Relaxed surfaces of Pd6PtIn (C2/m)

Miller indices refer to the conventional cell with roughly a = 8.8 Å, b = 4.0 Å, c = 8.0 Å, beta = 117.3°. A slab's termination, or an adsorbate's site, needn't be the most stable one. Unless it was free, the lattice is the bulk crystal's, which may come from another functional.

A (112) slab (4 In, 24 Pd and 4 Pt atoms), relaxed in RPBE:
32
Lattice="4.8988 0 0 0.0538 11.464 0 0 0 21.3515" pbc="T T F"
Pd 0.959 1.468 7.121
In 3.443 11.458 7.107
Pd 3.42 2.94 7.155
Pd 0.962 4.375 7.189
Pd 0.98 10.008 7.201
Pt 3.421 5.761 7.305
Pd 0.954 7.177 7.273
Pd 3.406 8.564 7.253
In 1.715 2.884 9.444
Pd 4.159 1.414 9.459
Pd 4.173 4.327 9.524
Pd 4.197 10.023 9.53
Pd 1.742 11.441 9.467
Pd 1.717 5.785 9.566
Pd 4.164 7.2 9.607
Pt 1.729 8.61 9.558
Pd 2.455 1.408 11.745
Pt 4.889 -0.001 11.794
Pd 4.902 2.823 11.786
Pd 2.446 4.282 11.827
Pd 2.476 10.049 11.822
In 4.904 5.724 11.908
Pd 2.459 7.194 11.893
Pd 4.93 8.632 11.885
Pt 3.197 2.847 14.047
Pd 3.213 0.045 14.099
Pd 0.766 1.432 14.078
Pd 0.758 4.234 14.162
Pd 3.199 5.669 14.196
Pd 0.761 7.14 14.231
In 3.229 8.614 14.244
Pd 0.794 10.064 14.151

A (112) slab with O added as an adsorbate (8 In, 1 O, 48 Pd and 8 Pt atoms), relaxed in RPBE with the first 32 atoms held:
65
Lattice="9.7976 0 0 0.0538 11.464 0 0 0 21.3515" pbc="T T F"
Pd 0.959 1.468 5.871
Pd 5.858 1.468 5.871
Pd 3.42 2.94 5.905
Pd 8.319 2.94 5.905
Pd 0.962 4.375 5.939
Pd 5.86 4.375 5.939
In 3.443 11.458 5.857
In 8.342 11.458 5.857
Pd 0.954 7.177 6.023
Pd 5.853 7.177 6.023
Pd 3.406 8.564 6.003
Pd 8.304 8.564 6.003
Pd 0.98 10.008 5.951
Pd 5.878 10.008 5.951
Pt 3.421 5.761 6.055
Pt 8.32 5.761 6.055
Pd 4.159 1.414 8.209
Pd 9.058 1.414 8.209
In 1.715 2.884 8.194
In 6.613 2.884 8.194
Pd 1.742 11.441 8.217
Pd 6.641 11.441 8.217
Pd 4.173 4.327 8.274
Pd 9.072 4.327 8.274
Pd 1.717 5.785 8.316
Pd 6.616 5.785 8.316
Pt 1.729 8.61 8.308
Pt 6.628 8.61 8.308
Pd 4.197 10.023 8.28
Pd 9.095 10.023 8.28
Pd 4.164 7.2 8.357
Pd 9.062 7.2 8.357
Pt 0.013 -0.001 10.538
Pd 2.481 1.42 10.541
Pd 7.368 1.412 10.486
Pd 4.914 2.827 10.544
Pd 9.809 2.822 10.532
Pt 4.96 11.462 10.538
Pd 2.462 4.269 10.586
Pd 7.344 4.287 10.598
In 0.028 5.725 10.644
Pd 7.377 7.198 10.639
Pd 0.055 8.629 10.627
Pd 4.944 8.634 10.631
Pd 2.494 10.048 10.562
Pd 7.397 10.05 10.568
In 4.924 5.723 10.66
Pd 2.491 7.186 10.66
Pd 3.248 0.009 12.841
Pd 8.148 0.039 12.837
Pd 0.796 1.417 12.817
Pd 5.724 1.386 12.812
Pt 8.119 2.837 12.793
Pt 3.179 2.758 12.891
Pd 0.728 4.233 12.9
Pd 8.129 5.679 12.935
Pd 5.731 10.047 12.897
Pd 0.823 10.057 12.893
Pd 5.749 4.23 13.001
Pd 3.186 5.726 12.969
Pd 0.767 7.153 12.964
Pd 5.703 7.151 12.973
In 3.258 8.616 13
In 8.156 8.62 12.997
O 3.979 4.117 14.058

A (112) slab with O added as an adsorbate (8 In, 1 O, 48 Pd and 8 Pt atoms), relaxed in RPBE with the first 32 atoms held:
65
Lattice="9.7976 0 0 0.0538 11.464 0 0 0 21.3515" pbc="T T F"
Pd 0.959 1.468 5.871
Pd 5.858 1.468 5.871
Pd 3.42 2.94 5.905
Pd 8.319 2.94 5.905
Pd 0.962 4.375 5.939
Pd 5.86 4.375 5.939
In 3.443 11.458 5.857
In 8.342 11.458 5.857
Pd 0.954 7.177 6.023
Pd 5.853 7.177 6.023
Pd 3.406 8.564 6.003
Pd 8.304 8.564 6.003
Pd 0.98 10.008 5.951
Pd 5.878 10.008 5.951
Pt 3.421 5.761 6.055
Pt 8.32 5.761 6.055
Pd 4.159 1.414 8.209
Pd 9.058 1.414 8.209
In 1.715 2.884 8.194
In 6.613 2.884 8.194
Pd 1.742 11.441 8.217
Pd 6.641 11.441 8.217
Pd 4.173 4.327 8.274
Pd 9.072 4.327 8.274
Pd 1.717 5.785 8.316
Pd 6.616 5.785 8.316
Pt 1.729 8.61 8.308
Pt 6.628 8.61 8.308
Pd 4.197 10.023 8.28
Pd 9.095 10.023 8.28
Pd 4.164 7.2 8.357
Pd 9.062 7.2 8.357
Pd 2.455 1.414 10.488
Pd 7.356 1.416 10.479
Pt 0.003 0.015 10.557
Pd 0.015 2.815 10.551
Pd 4.889 2.821 10.563
Pd 2.465 4.28 10.604
Pd 7.348 4.277 10.576
In 4.914 5.73 10.65
In 9.808 5.725 10.643
Pd 2.465 7.199 10.639
Pd 7.368 7.194 10.639
Pd 4.941 8.634 10.637
Pd 9.836 8.637 10.625
Pd 2.491 10.053 10.581
Pd 7.385 10.051 10.568
Pt 4.947 11.462 10.553
Pd 8.113 0.04 12.826
Pd 5.727 1.437 12.822
Pt 8.105 2.853 12.798
Pd 3.273 0.032 12.874
Pd 0.717 1.42 12.932
Pt 3.25 2.939 12.901
Pd 0.742 4.278 12.908
Pd 5.669 4.262 12.913
Pd 3.213 5.711 12.947
Pd 8.103 5.669 12.938
Pd 0.793 10.045 12.884
Pd 5.723 10.049 12.903
Pd 0.764 7.149 12.968
Pd 5.678 7.145 12.982
In 3.247 8.617 12.993
In 8.137 8.606 12.996
O 2.448 1.578 14.037

A (112) slab with O added as an adsorbate (8 In, 1 O, 48 Pd and 8 Pt atoms), relaxed in RPBE with the first 32 atoms held:
65
Lattice="9.7976 0 0 0.0538 11.464 0 0 0 21.3515" pbc="T T F"
Pd 0.959 1.468 5.871
Pd 5.858 1.468 5.871
Pd 3.42 2.94 5.905
Pd 8.319 2.94 5.905
Pd 0.962 4.375 5.939
Pd 5.86 4.375 5.939
In 3.443 11.458 5.857
In 8.342 11.458 5.857
Pd 0.954 7.177 6.023
Pd 5.853 7.177 6.023
Pd 3.406 8.564 6.003
Pd 8.304 8.564 6.003
Pd 0.98 10.008 5.951
Pd 5.878 10.008 5.951
Pt 3.421 5.761 6.055
Pt 8.32 5.761 6.055
Pd 4.159 1.414 8.209
Pd 9.058 1.414 8.209
In 1.715 2.884 8.194
In 6.613 2.884 8.194
Pd 1.742 11.441 8.217
Pd 6.641 11.441 8.217
Pd 4.173 4.327 8.274
Pd 9.072 4.327 8.274
Pd 1.717 5.785 8.316
Pd 6.616 5.785 8.316
Pt 1.729 8.61 8.308
Pt 6.628 8.61 8.308
Pd 4.197 10.023 8.28
Pd 9.095 10.023 8.28
Pd 4.164 7.2 8.357
Pd 9.062 7.2 8.357
Pt 9.787 0.005 10.532
Pd 2.451 1.408 10.502
Pd 7.347 1.403 10.498
Pd 4.912 2.817 10.534
Pd 0.014 2.789 10.583
Pd 2.446 4.278 10.569
Pd 7.362 4.277 10.577
Pd 2.46 7.187 10.628
Pd 7.384 7.194 10.641
Pd 4.951 8.626 10.63
Pd 2.488 10.044 10.561
Pd 7.38 10.049 10.574
Pt 4.922 11.458 10.593
In 4.92 5.721 10.653
In 9.812 5.722 10.651
Pd 0.055 8.666 10.677
Pd 8.114 0.041 12.842
Pd 5.697 1.44 12.841
Pt 3.248 2.886 12.785
Pt 8.117 2.853 12.802
Pd 3.27 0.037 12.891
Pd 0.756 1.493 12.928
Pd 5.687 4.239 12.914
Pd 0.788 4.257 12.916
Pd 3.229 5.664 12.943
Pd 0.839 10.044 12.939
Pd 5.729 10.036 12.916
Pd 8.126 5.657 12.954
Pd 0.781 7.13 12.973
Pd 5.707 7.11 12.989
In 3.292 8.539 12.952
In 8.151 8.6 13
O 1.615 0.089 14.071

A (112) slab with OH added as an adsorbate (1 H, 8 In, 1 O, 48 Pd and 8 Pt atoms), relaxed in RPBE with the first 32 atoms held:
66
Lattice="9.7976 0 0 0.0538 11.464 0 0 0 21.3515" pbc="T T F"
Pd 0.959 1.468 5.871
Pd 5.858 1.468 5.871
Pd 3.42 2.94 5.905
Pd 8.319 2.94 5.905
Pd 0.962 4.375 5.939
Pd 5.86 4.375 5.939
In 3.443 11.458 5.857
In 8.342 11.458 5.857
Pd 0.954 7.177 6.023
Pd 5.853 7.177 6.023
Pd 3.406 8.564 6.003
Pd 8.304 8.564 6.003
Pd 0.98 10.008 5.951
Pd 5.878 10.008 5.951
Pt 3.421 5.761 6.055
Pt 8.32 5.761 6.055
Pd 4.159 1.414 8.209
Pd 9.058 1.414 8.209
In 1.715 2.884 8.194
In 6.613 2.884 8.194
Pd 1.742 11.441 8.217
Pd 6.641 11.441 8.217
Pd 4.173 4.327 8.274
Pd 9.072 4.327 8.274
Pd 1.717 5.785 8.316
Pd 6.616 5.785 8.316
Pt 1.729 8.61 8.308
Pt 6.628 8.61 8.308
Pd 4.197 10.023 8.28
Pd 9.095 10.023 8.28
Pd 4.164 7.2 8.357
Pd 9.062 7.2 8.357
Pd 2.463 1.415 10.484
Pd 7.362 1.4 10.49
Pd 0.021 2.82 10.525
Pd 4.919 2.819 10.524
Pt 4.955 11.458 10.539
Pt 9.846 11.46 10.534
Pd 2.473 4.293 10.599
Pd 7.356 4.272 10.568
In 0.026 5.714 10.644
Pd 0.051 8.621 10.624
Pd 4.93 8.621 10.645
Pd 7.386 10.034 10.564
Pd 2.481 10.055 10.554
In 4.914 5.723 10.688
Pd 2.492 7.191 10.687
Pd 7.361 7.179 10.66
Pd 3.225 0.049 12.843
Pd 8.126 0.036 12.841
Pd 0.777 1.409 12.823
Pd 5.685 1.411 12.827
Pt 3.222 2.791 12.779
Pt 8.123 2.815 12.792
Pd 0.772 4.181 12.906
Pd 5.708 4.18 12.914
Pd 8.158 5.595 12.933
Pd 0.768 7.115 12.949
Pd 0.781 10.07 12.897
Pd 5.724 10.063 12.876
Pd 3.213 5.501 13.03
Pd 5.81 7.114 13.001
In 8.17 8.605 12.986
In 3.2 8.732 12.998
O 3.952 7.174 14.4
H 3.953 7.111 15.37

A (112) slab with OH added as an adsorbate (1 H, 8 In, 1 O, 48 Pd and 8 Pt atoms), relaxed in RPBE with the first 32 atoms held:
66
Lattice="9.7976 0 0 0.0538 11.464 0 0 0 21.3515" pbc="T T F"
Pd 0.959 1.468 5.871
Pd 5.858 1.468 5.871
Pd 3.42 2.94 5.905
Pd 8.319 2.94 5.905
Pd 0.962 4.375 5.939
Pd 5.86 4.375 5.939
In 3.443 11.458 5.857
In 8.342 11.458 5.857
Pd 0.954 7.177 6.023
Pd 5.853 7.177 6.023
Pd 3.406 8.564 6.003
Pd 8.304 8.564 6.003
Pd 0.98 10.008 5.951
Pd 5.878 10.008 5.951
Pt 3.421 5.761 6.055
Pt 8.32 5.761 6.055
Pd 4.159 1.414 8.209
Pd 9.058 1.414 8.209
In 1.715 2.884 8.194
In 6.613 2.884 8.194
Pd 1.742 11.441 8.217
Pd 6.641 11.441 8.217
Pd 4.173 4.327 8.274
Pd 9.072 4.327 8.274
Pd 1.717 5.785 8.316
Pd 6.616 5.785 8.316
Pt 1.729 8.61 8.308
Pt 6.628 8.61 8.308
Pd 4.197 10.023 8.28
Pd 9.095 10.023 8.28
Pd 4.164 7.2 8.357
Pd 9.062 7.2 8.357
Pd 2.461 1.404 10.495
Pd 7.345 1.412 10.49
Pd 9.803 2.807 10.537
Pt 4.962 11.454 10.536
Pt 0.012 0.018 10.576
Pd 4.859 2.814 10.624
Pd 2.452 4.272 10.578
Pd 7.333 4.269 10.573
In 9.797 5.723 10.634
Pd 2.459 7.189 10.638
Pd 7.358 7.192 10.64
Pd 4.935 8.631 10.636
Pd 9.829 8.633 10.625
Pd 2.479 10.029 10.555
Pd 7.392 10.051 10.57
In 4.904 5.721 10.651
Pd 8.132 0.033 12.847
Pd 5.712 1.396 12.847
Pt 8.101 2.836 12.795
Pd 3.311 11.41 12.796
Pd 0.796 1.382 12.875
Pt 3.272 2.808 12.863
Pd 5.675 4.237 12.917
Pd 0.723 4.277 12.855
Pd 3.21 5.687 12.931
Pd 8.094 5.659 12.939
Pd 0.8 10.026 12.898
Pd 5.734 10.036 12.907
Pd 0.759 7.132 12.97
Pd 5.678 7.125 12.983
In 3.245 8.582 12.999
In 8.141 8.596 12.998
O 2.103 2.398 14.517
H 2.543 1.665 14.989

A (112) slab with OH added as an adsorbate (1 H, 8 In, 1 O, 48 Pd and 8 Pt atoms), relaxed in RPBE with the first 32 atoms held:
66
Lattice="9.7976 0 0 0.0538 11.464 0 0 0 21.3515" pbc="T T F"
Pd 0.959 1.468 5.871
Pd 5.858 1.468 5.871
Pd 3.42 2.94 5.905
Pd 8.319 2.94 5.905
Pd 0.962 4.375 5.939
Pd 5.86 4.375 5.939
In 3.443 11.458 5.857
In 8.342 11.458 5.857
Pd 0.954 7.177 6.023
Pd 5.853 7.177 6.023
Pd 3.406 8.564 6.003
Pd 8.304 8.564 6.003
Pd 0.98 10.008 5.951
Pd 5.878 10.008 5.951
Pt 3.421 5.761 6.055
Pt 8.32 5.761 6.055
Pd 4.159 1.414 8.209
Pd 9.058 1.414 8.209
In 1.715 2.884 8.194
In 6.613 2.884 8.194
Pd 1.742 11.441 8.217
Pd 6.641 11.441 8.217
Pd 4.173 4.327 8.274
Pd 9.072 4.327 8.274
Pd 1.717 5.785 8.316
Pd 6.616 5.785 8.316
Pt 1.729 8.61 8.308
Pt 6.628 8.61 8.308
Pd 4.197 10.023 8.28
Pd 9.095 10.023 8.28
Pd 4.164 7.2 8.357
Pd 9.062 7.2 8.357
Pt 9.795 0.003 10.541
Pd 2.456 1.414 10.493
Pd 7.357 1.41 10.489
Pd 4.92 2.825 10.524
Pt 4.863 0.001 10.605
Pd 0.025 2.785 10.59
Pd 2.449 4.293 10.563
Pd 7.368 4.282 10.58
In 9.811 5.721 10.648
Pd 2.469 7.197 10.634
Pd 7.369 7.197 10.64
Pd 4.946 8.636 10.634
Pd 9.836 8.632 10.622
Pd 2.482 10.053 10.567
Pd 7.377 10.054 10.573
In 4.919 5.728 10.653
Pd 8.142 0.058 12.835
Pd 5.736 1.469 12.837
Pt 3.27 2.927 12.77
Pt 8.134 2.868 12.805
Pd 3.292 0.104 12.889
Pd 0.799 1.484 12.896
Pd 0.791 4.281 12.914
Pd 5.7 4.262 12.91
Pd 3.236 5.691 12.945
Pd 0.794 10.011 12.861
Pd 5.737 10.067 12.918
Pd 8.131 5.682 12.951
Pd 0.792 7.136 12.968
Pd 5.695 7.143 12.984
In 3.275 8.615 12.962
In 8.149 8.612 12.996
O 1.921 0.506 14.501
H 2.312 1.259 14.983

A (112) slab with H added as an adsorbate (1 H, 8 In, 48 Pd and 8 Pt atoms), relaxed in RPBE with the first 32 atoms held:
65
Lattice="9.7976 0 0 0.0538 11.464 0 0 0 21.3515" pbc="T T F"
Pd 0.959 1.468 5.871
Pd 5.858 1.468 5.871
Pd 3.42 2.94 5.905
Pd 8.319 2.94 5.905
Pd 0.962 4.375 5.939
Pd 5.86 4.375 5.939
In 3.443 11.458 5.857
In 8.342 11.458 5.857
Pd 0.954 7.177 6.023
Pd 5.853 7.177 6.023
Pd 3.406 8.564 6.003
Pd 8.304 8.564 6.003
Pd 0.98 10.008 5.951
Pd 5.878 10.008 5.951
Pt 3.421 5.761 6.055
Pt 8.32 5.761 6.055
Pd 4.159 1.414 8.209
Pd 9.058 1.414 8.209
In 1.715 2.884 8.194
In 6.613 2.884 8.194
Pd 1.742 11.441 8.217
Pd 6.641 11.441 8.217
Pd 4.173 4.327 8.274
Pd 9.072 4.327 8.274
Pd 1.717 5.785 8.316
Pd 6.616 5.785 8.316
Pt 1.729 8.61 8.308
Pt 6.628 8.61 8.308
Pd 4.197 10.023 8.28
Pd 9.095 10.023 8.28
Pd 4.164 7.2 8.357
Pd 9.062 7.2 8.357
Pt 0.004 0.003 10.544
Pt 4.899 0.002 10.545
Pd 2.464 1.414 10.507
Pd 7.362 1.409 10.492
Pd 4.907 2.823 10.546
Pd 9.808 2.824 10.538
Pd 2.459 4.281 10.592
Pd 7.347 4.282 10.584
Pd 2.47 7.193 10.647
Pd 7.366 7.195 10.641
Pd 0.043 8.632 10.633
Pd 4.94 8.635 10.637
Pd 7.386 10.05 10.571
Pd 2.486 10.051 10.567
In 4.913 5.725 10.668
In 9.813 5.723 10.657
Pd 3.228 0.039 12.847
Pd 8.124 0.043 12.847
Pd 0.779 1.43 12.831
Pd 5.693 1.422 12.835
Pt 3.196 2.822 12.847
Pt 8.109 2.843 12.801
Pd 0.746 4.235 12.922
Pd 8.112 5.672 12.948
Pd 0.807 10.067 12.902
Pd 5.706 10.068 12.904
Pd 5.696 4.244 12.954
Pd 3.198 5.697 12.976
Pd 0.766 7.142 12.984
Pd 5.683 7.155 12.99
In 3.243 8.617 12.995
In 8.14 8.618 12.991
H 3.953 4.085 13.746

A (112) slab with H added as an adsorbate (1 H, 8 In, 48 Pd and 8 Pt atoms), relaxed in RPBE with the first 32 atoms held:
65
Lattice="9.7976 0 0 0.0538 11.464 0 0 0 21.3515" pbc="T T F"
Pd 0.959 1.468 5.871
Pd 5.858 1.468 5.871
Pd 3.42 2.94 5.905
Pd 8.319 2.94 5.905
Pd 0.962 4.375 5.939
Pd 5.86 4.375 5.939
In 3.443 11.458 5.857
In 8.342 11.458 5.857
Pd 0.954 7.177 6.023
Pd 5.853 7.177 6.023
Pd 3.406 8.564 6.003
Pd 8.304 8.564 6.003
Pd 0.98 10.008 5.951
Pd 5.878 10.008 5.951
Pt 3.421 5.761 6.055
Pt 8.32 5.761 6.055
Pd 4.159 1.414 8.209
Pd 9.058 1.414 8.209
In 1.715 2.884 8.194
In 6.613 2.884 8.194
Pd 1.742 11.441 8.217
Pd 6.641 11.441 8.217
Pd 4.173 4.327 8.274
Pd 9.072 4.327 8.274
Pd 1.717 5.785 8.316
Pd 6.616 5.785 8.316
Pt 1.729 8.61 8.308
Pt 6.628 8.61 8.308
Pd 4.197 10.023 8.28
Pd 9.095 10.023 8.28
Pd 4.164 7.2 8.357
Pd 9.062 7.2 8.357
Pd 2.46 1.407 10.505
Pd 7.355 1.408 10.492
Pd 4.91 2.822 10.532
Pd 9.806 2.811 10.541
Pt 9.847 11.463 10.549
Pd 2.453 4.28 10.574
Pd 7.356 4.279 10.577
Pd 2.464 7.193 10.641
Pd 7.37 7.193 10.641
Pd 0.04 8.64 10.642
Pd 4.939 8.628 10.635
Pd 2.485 10.047 10.571
Pd 7.378 10.048 10.57
Pt 4.945 11.461 10.551
In 4.913 5.723 10.654
In 9.812 5.72 10.653
Pd 8.107 0.043 12.841
Pd 5.675 1.438 12.827
Pt 8.113 2.843 12.798
Pt 3.225 2.865 12.801
Pd 3.235 0.042 12.878
Pd 0.766 1.452 12.874
Pd 0.776 4.236 12.91
Pd 5.671 4.237 12.91
Pd 3.211 5.667 12.945
Pd 8.113 5.656 12.945
Pd 0.811 10.043 12.923
Pd 5.708 10.055 12.899
Pd 0.768 7.132 12.974
Pd 5.678 7.128 12.981
In 3.252 8.598 12.99
In 8.135 8.605 12.993
H 1.608 0.035 13.659
